Relaxed point defects in CdMg4S5 (I4/m)

Each is one defect in a periodic cell, named by the atoms that it adds and removes. Nearby atoms may have rearranged, and its site needn't be the most stable one. Unless it was free, the lattice is the bulk crystal's, which may come from another functional.

N in place of one S atom (Cd5Mg20NS24, charge +1), relaxed in r2SCAN:
50
Lattice="-4.162 -4.162 -7.8867 0 8.324 -5.2578 8.324 0 -5.2578" pbc="T T T"
Mg 1.603 3.253 -15.878
S 5.02 1.669 -13.172
Mg -0.794 2.542 -13.164
S 1.678 3.344 -13.176
S 3.367 -1.713 -12.968
S -0.03 0.007 -13.015
Cd 4.206 4.191 -13.017
Mg 2.501 0.924 -12.949
Mg -3.298 1.563 -10.601
S 5.784 7.59 -10.627
S 0.967 -2.579 -10.5
Mg 3.233 -1.37 -10.484
S -2.591 -0.87 -10.494
S 5.763 -0.853 -10.543
Cd -0.051 0.056 -10.474
S 2.568 1.01 -10.467
Mg 5.069 1.778 -10.482
S -0.967 2.679 -10.539
Mg 1.697 3.408 -10.515
S 4.249 4.27 -10.453
Mg -1.375 5.193 -10.537
S 0.987 5.838 -10.546
Mg 3.387 6.734 -10.524
Mg 6.784 5.249 -10.32
N 7.185 5.963 -8.374
S 3.325 -1.619 -7.962
S -1.634 5.075 -8.001
S -1.585 -3.254 -7.854
Mg 0.9 -2.473 -7.922
Mg -2.511 -0.823 -7.883
Mg 5.83 -0.831 -7.927
S 0.013 0.049 -7.898
Mg 2.527 0.906 -7.855
S 5.032 1.571 -7.899
Mg 7.475 2.403 -7.891
Mg -0.886 2.58 -7.896
S 1.59 3.349 -7.889
Mg 0.905 5.87 -7.928
S 3.343 6.781 -7.907
Cd 4.091 4.16 -7.826
S 6.568 4.673 -7.433
S 0.971 5.873 -5.381
Cd 0.016 0.131 -5.293
S 2.59 0.911 -5.283
Mg 5.049 1.722 -5.267
S -0.856 2.698 -5.254
Mg 1.672 3.344 -5.248
S 0.041 0.022 -2.702
Mg 2.557 0.884 -2.647
Cd 0.039 0.001 -0.093

N in place of one S atom (Cd5Mg20NS24, charge +3, atomic moments summing to 1.3 μB), loosely relaxed in r2SCAN:
50
Lattice="-4.162 -4.162 -7.8867 0 8.324 -5.2578 8.324 0 -5.2578" pbc="T T T"
Mg 1.583 3.075 -15.768
Mg 2.543 0.85 -13.158
S 5.051 1.612 -13.203
S 1.66 3.331 -13.176
S 3.323 -1.664 -13.129
S 0.046 -0.022 -13.134
Mg -0.843 2.497 -13.143
Cd 4.18 4.134 -13.04
S 5.81 -0.931 -10.57
N 2.077 -3.145 -10.53
S 0.641 -2.467 -10.497
Mg 3.421 -1.453 -10.541
S -2.467 -1 -10.527
Cd 0.016 0.236 -10.532
S 2.59 0.899 -10.543
Mg -3.18 1.361 -10.522
Mg 5.089 1.675 -10.549
S -0.949 2.634 -10.53
Mg 1.741 3.332 -10.491
S 4.231 4.175 -10.465
Mg 6.705 5.006 -10.519
Mg -1.376 5.137 -10.511
S 0.985 5.769 -10.478
Mg 3.385 6.663 -10.515
S 5.837 7.47 -10.469
S 3.34 -1.654 -7.95
S 5.061 1.57 -7.955
S -1.65 5 -7.956
Mg -2.46 -0.899 -7.909
Mg 5.826 -0.897 -7.918
S 0.042 -0.055 -7.935
Mg 2.53 0.846 -7.899
Mg -0.845 2.507 -7.885
Mg 7.492 2.455 -7.927
S 1.605 3.277 -7.882
Cd 4.172 4.113 -7.869
S 6.832 5.026 -7.87
Mg 0.871 5.763 -7.857
S 3.315 6.726 -7.856
S -1.616 -3.34 -7.838
Mg 0.906 -2.505 -7.718
Mg 5.062 1.648 -5.468
Cd 0.061 0.041 -5.313
S 2.641 0.828 -5.276
S -0.822 2.555 -5.282
Mg 1.711 3.257 -5.283
S 0.87 5.778 -5.217
S -0.043 -0.078 -2.692
Mg 2.294 0.698 -2.66
Cd 0.026 -0.02 -0.103

N in place of one S atom (Cd5Mg20NS24, atomic moments summing to 0.7 μB), relaxed in r2SCAN:
50
Lattice="-4.162 -4.162 -7.8867 0 8.324 -5.2578 8.324 0 -5.2578" pbc="T T T"
Cd 4.16 4.146 -18.349
Mg 1.996 3.403 -15.768
N 4.159 4.156 -15.778
S 5.012 1.625 -13.181
Mg -0.861 2.482 -13.184
S 1.633 3.308 -13.185
Cd 4.151 4.161 -13.206
S 3.301 -1.64 -13.117
Mg 2.492 0.844 -13.101
S 0.909 -2.591 -10.497
Mg 3.421 -2.046 -10.513
S -2.532 -0.948 -10.521
S 5.716 -0.897 -10.546
Cd -0.007 -0.009 -10.52
S 2.52 0.932 -10.519
Mg 4.977 1.653 -10.519
Mg -3.431 2.032 -10.526
S -0.919 2.574 -10.541
Mg 1.649 3.32 -10.514
S 4.18 4.171 -10.522
Mg -2.01 4.904 -10.531
Mg 6.643 4.991 -10.515
S 0.894 5.758 -10.535
Mg 3.292 6.643 -10.485
S 5.805 7.459 -10.478
S -1.645 -3.324 -7.855
Mg 0.851 -2.498 -7.854
S 3.326 -1.622 -7.914
Mg -2.502 -0.859 -7.938
Mg 5.834 -0.844 -7.897
S -0.009 -0.014 -7.889
Mg 2.501 0.868 -7.929
S 5.036 1.61 -7.887
Mg -0.852 2.487 -7.893
Mg 7.497 2.492 -7.893
S 1.577 3.303 -7.862
Cd 4.174 4.197 -7.895
S -1.656 5.01 -7.933
S 6.76 5.043 -7.866
Mg 0.855 5.826 -7.926
S 3.253 6.712 -7.876
Cd -0.02 -0.049 -5.259
S 2.575 0.843 -5.292
Mg 5.004 1.66 -5.259
S -0.886 2.538 -5.265
S 4.161 4.16 -5.264
Mg 1.649 3.278 -5.225
S 0.826 5.769 -5.239
S -0.027 -0.026 -2.632
Mg 2.501 0.826 -2.639

N in place of one S atom (Cd5Mg20NS24, charge +2, atomic moments summing to 0.6 μB), loosely relaxed in r2SCAN:
50
Lattice="-4.162 -4.162 -7.8867 0 8.324 -5.2578 8.324 0 -5.2578" pbc="T T T"
S 4.24 4.183 -15.796
Mg 1.642 3.271 -15.73
S 3.314 -1.644 -13.129
Mg 2.517 0.83 -13.134
S 5.033 1.626 -13.125
Mg -0.779 2.177 -13.094
S 1.53 3.318 -13.135
Cd 4.146 4.153 -13.1
S -2.579 -0.721 -10.654
S -0.859 2.617 -10.554
S 0.818 5.748 -10.571
Mg 3.316 -1.676 -10.517
S 5.819 -0.962 -10.524
Cd 0.108 0.019 -10.491
S 2.607 0.851 -10.523
Mg 5.036 1.663 -10.48
Mg 1.672 3.296 -10.508
S 4.144 4.154 -10.475
Mg 3.286 6.611 -10.496
Cd 8.185 8.235 -10.493
S 0.875 -2.603 -10.447
Mg -3.318 1.755 -10.449
Mg 6.666 4.976 -10.42
S 5.718 7.406 -10.443
Mg -1.635 4.998 -10.193
N -2.205 -1.843 -9.465
Mg 1.083 -2.429 -7.896
S 3.387 -1.608 -7.884
S 0.017 -0.051 -7.894
Mg 2.524 0.841 -7.899
S 5.033 1.546 -7.872
S 1.601 3.269 -7.885
Cd 4.188 4.119 -7.866
Mg 5.861 -0.881 -7.826
Mg -2.551 -0.747 -7.752
Mg -0.839 2.463 -7.849
Mg 7.388 2.455 -7.849
S 6.722 5.019 -7.835
Mg 0.864 5.789 -7.816
S 3.254 6.704 -7.77
S -1.575 4.997 -7.75
S 2.565 0.81 -5.26
Mg 1.668 3.207 -5.349
Cd 0.006 -0.016 -5.23
Mg 5.047 1.592 -5.219
S -0.866 2.514 -5.208
S 4.217 4.038 -5.228
S 0.911 5.722 -5.171
Mg 2.542 0.734 -2.763
S 0.012 -0.036 -2.551

N in place of one S atom (Cd10Mg40NS49, charge -1), relaxed in r2SCAN:
100
Lattice="8.324 8.324 5.2578 -8.324 0 10.5156 12.4859 -4.162 2.6289" pbc="T T T"
Mg 2.516 0.872 2.203
Mg 9.216 -2.529 2.629
Mg 5.829 -0.857 2.627
S 0.014 0.002 2.615
S 5.02 1.596 2.607
Cd 4.17 4.164 2.637
Mg 3.296 -1.615 5.245
S 14.094 -0.906 5.239
Cd 0.043 0.016 5.244
Mg 13.355 1.655 5.228
S 7.455 2.572 5.245
S 9.208 -2.559 5.255
Mg 11.627 -1.662 5.26
S 5.762 -0.86 5.251
Cd 8.33 0.008 5.253
S 2.569 0.875 5.306
S 10.889 0.859 5.259
Mg 5.005 1.652 5.252
Mg 1.673 3.274 5.254
Mg 10.022 3.322 5.254
S 12.514 4.098 5.268
S 4.181 4.154 5.263
Mg 6.692 5.051 5.258
S 9.225 5.785 5.259
S 6.728 -3.29 7.841
Mg 9.16 -2.517 7.897
S 3.296 -1.613 7.894
S 11.605 -1.606 7.9
Mg -2.5 -0.86 7.885
Mg 5.836 -0.894 7.904
S -0.005 -0.004 7.889
S 8.331 0.001 7.888
Mg 2.516 0.859 7.876
Mg 10.851 0.859 7.885
S -3.307 1.594 7.907
S 5.059 1.586 7.916
S 13.38 1.578 7.879
Mg -0.867 2.497 7.925
Mg 7.467 2.505 7.879
Mg 15.822 2.506 7.889
S 1.6 3.291 7.895
S 9.924 3.285 7.884
S 18.27 3.291 7.885
Cd 4.165 4.15 7.903
Cd 12.491 4.182 7.856
S 6.735 5.036 7.89
S 15.06 5.04 7.89
Mg 9.193 5.819 7.883
S 11.604 6.763 7.864
Mg 5.836 7.472 7.854
S 0.86 -2.552 10.517
Mg 3.301 -1.657 10.518
S -2.598 -0.87 10.519
S 5.779 -0.908 10.541
Cd -0.035 0.024 10.514
Cd 8.331 0.004 10.513
Cd -8.049 0.105 10.516
N -5.728 0.9 10.515
S 2.569 0.869 10.512
S 10.894 0.875 10.515
Mg -3.629 1.562 10.516
Mg 13.358 1.658 10.501
S -0.867 2.564 10.517
S 7.461 2.563 10.521
S 15.786 2.556 10.51
Mg 1.637 3.298 10.518
Mg 9.994 3.305 10.523
S 4.159 4.18 10.536
S 12.48 4.173 10.488
Mg 6.665 5.024 10.519
Mg 14.997 5.022 10.531
S 0.881 5.775 10.516
S 9.204 5.761 10.514
Mg 3.305 6.707 10.527
S 5.781 7.456 10.509
Mg 5.028 1.643 10.556
Mg 6.677 -3.295 10.943
S 3.311 -1.607 13.141
Mg 5.955 -1.192 13.146
S 0.02 -0.007 13.139
S 8.323 -0.022 13.144
Mg 10.836 0.839 13.148
Mg 2.549 0.86 13.142
S 5.051 1.585 13.139
Mg -0.865 2.497 13.114
S 1.598 3.287 13.149
S -1.587 5.034 13.145
S 6.734 5.039 13.146
Mg 0.872 5.82 13.147
Mg 7.457 2.487 13.151
S 9.936 3.278 13.152
Cd 4.17 4.145 13.177
Cd 12.522 4.172 13.151
Mg 9.189 5.813 13.152
S 3.287 6.752 13.169
S 7.476 2.556 15.774
Mg 10 3.312 15.8
S 12.497 4.165 15.794
Mg 6.628 5.014 15.776
Mg 3.177 7.098 15.773
